Relaxed crystal structures

Pb4MnTi3O12 (I4mm), relaxed in r2SCAN:
{"group": "I4mm", "cell": {"a": 7.712, "c": 8.41}, "sites": [["Pb", "8c", 0.2431, 0.2431, 0], ["Mn", "2a", 0, 0, 0.2857], ["Ti", "2a", 0, 0, 0.7537], ["Ti", "4b", 0, 0.5, 0.2661], ["O", "2a", 0, 0, 0.0749], ["O", "2a", 0, 0, 0.5444], ["O", "4b", 0, 0.5, 0.0558], ["O", "8d", 0.2483, 0, 0.3071], ["O", "8d", 0.2473, 0, 0.8068]]}

Pb5MnTi4O15 (P4), relaxed in r2SCAN:
{"group": "P4", "cell": {"a": 8.604, "c": 4.318}, "sites": [["Pb", "1b", 0.5, 0.5, 0], ["Pb", "4d", 0.0982, 0.2953, 0.0085], ["Mn", "1a", 0, 0, 0.5636], ["Ti", "4d", 0.3999, 0.1992, 0.5447], ["O", "1a", 0, 0, 0.1594], ["O", "4d", 0.3973, 0.1989, 0.139], ["O", "4d", 0.1953, 0.0975, 0.6366], ["O", "4d", 0.2995, 0.4002, 0.6368], ["O", "2c", 0, 0.5, 0.6379]]}

Pb8MnTi7O24 (P4mm), relaxed in r2SCAN:
{"group": "P4mm", "cell": {"a": 7.703, "c": 8.676}, "sites": [["Pb", "4d", 0.2452, 0.2452, 0], ["Pb", "4d", 0.2514, 0.2514, 0.4961], ["Mn", "1a", 0, 0, 0.2854], ["Ti", "1a", 0, 0, 0.7594], ["Ti", "1b", 0.5, 0.5, 0.2658], ["Ti", "1b", 0.5, 0.5, 0.7729], ["Ti", "2c", 0.5, 0, 0.2683], ["Ti", "2c", 0.5, 0, 0.7684], ["O", "1a", 0, 0, 0.084], ["O", "1a", 0, 0, 0.5564], ["O", "1b", 0.5, 0.5, 0.0653], ["O", "1b", 0.5, 0.5, 0.5703], ["O", "2c", 0.5, 0, 0.0669], ["O", "2c", 0.5, 0, 0.566], ["O", "4e", 0.247, 0, 0.3142], ["O", "4e", 0.2473, 0, 0.8142], ["O", "4f", 0.25, 0.5, 0.3154], ["O", "4f", 0.2484, 0.5, 0.8173]]}

TiSn3O6 (R3), relaxed in r2SCAN:
{"group": "R3", "cell": {"a": 5.2, "c": 21.655}, "sites": [["Ti", "3a", 0, 0, 0.168], ["Sn", "3a", 0, 0, 0.8342], ["Sn", "3a", 0, 0, 0.399], ["Sn", "3a", 0, 0, 0.6031], ["O", "9b", 0.9878, 0.3442, 0.5515], ["O", "9b", 0.6564, 0.0132, 0.4507]]}
